Relaxed structures from a DFT study of atomic I adsorbed on Si/Ti-terminated C54-TiSi2(131) (axes a < b < c)

They can include metastable forms and reference structures, such as a clean host or a free molecule. Learned potentials proposed many of the starting structures, and made any amorphous part.

A slab (ISi48Ti24), relaxed in rev-vdW-DF2 with the first 36 atoms held:
73
Lattice="11.2998 0 0 -0.3276 9.7828 0 0 0 22.5" pbc="T T F"
Ti 2.534 0.134 6.02
Si -0.004 1.211 6
Si 8.731 2.317 6.04
Ti 6.192 3.394 6.02
Si 3.653 4.472 6
Si 1.088 5.578 6.04
Ti 9.849 6.655 6.02
Si 7.311 7.733 6
Si 4.746 8.839 6.04
Si 6.667 0.95 6.576
Si 4.103 2.057 6.615
Ti 1.564 3.134 6.596
Si 10.325 4.211 6.576
Si 7.76 5.317 6.615
Ti 5.221 6.395 6.596
Si 2.682 7.472 6.576
Si 0.117 8.578 6.615
Ti 8.879 9.656 6.596
Si 4.083 0.167 8.302
Si 1.518 1.274 8.342
Ti 10.279 2.351 8.322
Si 7.74 3.428 8.302
Si 5.175 4.535 8.342
Ti 2.636 5.612 8.322
Si 0.098 6.689 8.302
Si 8.832 7.796 8.342
Ti 6.294 8.873 8.322
Si 8.189 1.013 8.918
Ti 5.651 2.09 8.898
Si 3.112 3.168 8.878
Si 0.547 4.274 8.918
Ti 9.308 5.351 8.898
Si 6.769 6.428 8.878
Si 4.204 7.535 8.918
Ti 1.666 8.612 8.898
Si 10.427 9.69 8.878
Si 0.517 2.388 10.628
Si 4.175 5.651 10.636
Si 7.83 8.908 10.628
Si 5.601 0.265 10.69
Ti 3.047 1.331 10.677
Si 9.256 3.519 10.687
Ti 6.709 4.59 10.675
Si 1.619 6.783 10.682
Ti 10.361 7.852 10.682
Ti 9.743 1.031 11.175
Si 7.232 2.146 11.206
Ti 2.084 4.301 11.18
Si 10.887 5.408 11.179
Ti 5.746 7.567 11.21
Si 3.248 8.672 11.185
Si 4.616 3.261 11.295
Si 8.266 6.518 11.288
Si 0.63 9.781 11.274
Ti 7.135 0.275 12.906
Si 4.675 1.295 12.903
Ti 10.788 3.542 12.886
Si 8.343 4.533 12.902
Ti 3.147 6.811 12.899
Si 0.698 7.805 12.904
Si 1.986 2.476 12.976
Si 5.637 5.727 12.959
Si 9.284 9.001 12.964
Ti 9.866 6.523 13.448
Ti 2.551 0.006 13.451
Si 11.258 1.049 13.467
Si 8.792 2.061 13.502
Si 3.558 4.323 13.455
Si 1.109 5.361 13.514
Si 7.279 7.56 13.493
Si 4.754 8.642 13.526
Ti 6.201 3.277 13.591
I 6.197 3.401 16.199

A slab (ISi48Ti24), relaxed in rev-vdW-DF2 with the first 36 atoms held:
73
Lattice="11.2998 0 0 -0.3276 9.7828 0 0 0 22.5" pbc="T T F"
Ti 2.534 0.134 6.02
Si -0.004 1.211 6
Si 8.731 2.317 6.04
Ti 6.192 3.394 6.02
Si 3.653 4.472 6
Si 1.088 5.578 6.04
Ti 9.849 6.655 6.02
Si 7.311 7.733 6
Si 4.746 8.839 6.04
Si 6.667 0.95 6.576
Si 4.103 2.057 6.615
Ti 1.564 3.134 6.596
Si 10.325 4.211 6.576
Si 7.76 5.317 6.615
Ti 5.221 6.395 6.596
Si 2.682 7.472 6.576
Si 0.117 8.578 6.615
Ti 8.879 9.656 6.596
Si 4.083 0.167 8.302
Si 1.518 1.274 8.342
Ti 10.279 2.351 8.322
Si 7.74 3.428 8.302
Si 5.175 4.535 8.342
Ti 2.636 5.612 8.322
Si 0.098 6.689 8.302
Si 8.832 7.796 8.342
Ti 6.294 8.873 8.322
Si 8.189 1.013 8.918
Ti 5.651 2.09 8.898
Si 3.112 3.168 8.878
Si 0.547 4.274 8.918
Ti 9.308 5.351 8.898
Si 6.769 6.428 8.878
Si 4.204 7.535 8.918
Ti 1.666 8.612 8.898
Si 10.427 9.69 8.878
Si 0.528 2.398 10.624
Si 4.171 5.653 10.625
Si 5.622 0.249 10.684
Ti 3.045 1.329 10.652
Si 9.261 3.513 10.687
Ti 6.707 4.578 10.688
Si 1.611 6.785 10.684
Ti 10.354 7.859 10.683
Si 7.823 8.913 10.659
Ti 9.761 1.031 11.139
Si 7.229 2.127 11.205
Ti 2.086 4.309 11.2
Si 10.879 5.419 11.18
Ti 5.738 7.552 11.232
Si 3.247 8.673 11.19
Si 0.962 0.002 11.261
Si 4.601 3.271 11.27
Si 8.259 6.518 11.294
Si 4.612 1.3 12.795
Ti 10.812 3.559 12.88
Si 8.337 4.54 12.92
Ti 3.144 6.799 12.889
Si 0.687 7.819 12.9
Ti 7.101 0.345 13.037
Si 2.004 2.479 12.974
Si 5.623 5.696 12.982
Si 9.283 9.04 12.972
Ti 2.536 0.012 13.448
Si 8.879 2.072 13.428
Ti 9.849 6.544 13.449
Si -0.022 1.058 13.455
Ti 6.212 3.219 13.526
Si 3.575 4.328 13.495
Si 1.091 5.394 13.521
Si 7.286 7.562 13.464
Si 4.698 8.661 13.511
I 6.315 1.641 15.758

A slab (ISi48Ti24), relaxed in rev-vdW-DF2 with the first 36 atoms held:
73
Lattice="11.2998 0 0 -0.3276 9.7828 0 0 0 22.5" pbc="T T F"
Ti 2.534 0.134 6.02
Si -0.004 1.211 6
Si 8.731 2.317 6.04
Ti 6.192 3.394 6.02
Si 3.653 4.472 6
Si 1.088 5.578 6.04
Ti 9.849 6.655 6.02
Si 7.311 7.733 6
Si 4.746 8.839 6.04
Si 6.667 0.95 6.576
Si 4.103 2.057 6.615
Ti 1.564 3.134 6.596
Si 10.325 4.211 6.576
Si 7.76 5.317 6.615
Ti 5.221 6.395 6.596
Si 2.682 7.472 6.576
Si 0.117 8.578 6.615
Ti 8.879 9.656 6.596
Si 4.083 0.167 8.302
Si 1.518 1.274 8.342
Ti 10.279 2.351 8.322
Si 7.74 3.428 8.302
Si 5.175 4.535 8.342
Ti 2.636 5.612 8.322
Si 0.098 6.689 8.302
Si 8.832 7.796 8.342
Ti 6.294 8.873 8.322
Si 8.189 1.013 8.918
Ti 5.651 2.09 8.898
Si 3.112 3.168 8.878
Si 0.547 4.274 8.918
Ti 9.308 5.351 8.898
Si 6.769 6.428 8.878
Si 4.204 7.535 8.918
Ti 1.666 8.612 8.898
Si 10.427 9.69 8.878
Si 0.525 2.401 10.617
Si 4.173 5.651 10.623
Si 7.825 8.919 10.62
Si 5.606 0.248 10.674
Ti 3.041 1.318 10.685
Si 9.252 3.511 10.669
Ti 6.708 4.588 10.675
Si 1.613 6.789 10.688
Ti 10.356 7.863 10.695
Ti 9.734 1.048 11.201
Si 7.234 2.136 11.172
Si 4.651 3.218 11.185
Si 10.86 5.405 11.155
Ti 5.745 7.561 11.204
Si 3.238 8.656 11.188
Si 0.95 0.01 11.266
Ti 2.089 4.318 11.316
Si 8.252 6.535 11.282
Ti 7.125 0.281 12.885
Si 4.683 1.286 12.922
Ti 10.773 3.514 12.873
Si 8.34 4.544 12.88
Ti 3.144 6.788 12.934
Si 1.949 2.418 12.988
Si 5.681 5.725 12.953
Si 0.649 7.881 12.958
Si 9.269 9.019 12.974
Ti 6.242 3.235 13.425
Si 3.783 4.151 13.375
Si 0.898 5.475 13.396
Ti 9.816 6.553 13.435
Si 11.235 1.043 13.521
Si 8.759 2.083 13.526
Si 7.273 7.59 13.497
Si 4.764 8.634 13.489
Ti 2.241 9.781 13.457
I 2.874 5.667 15.616
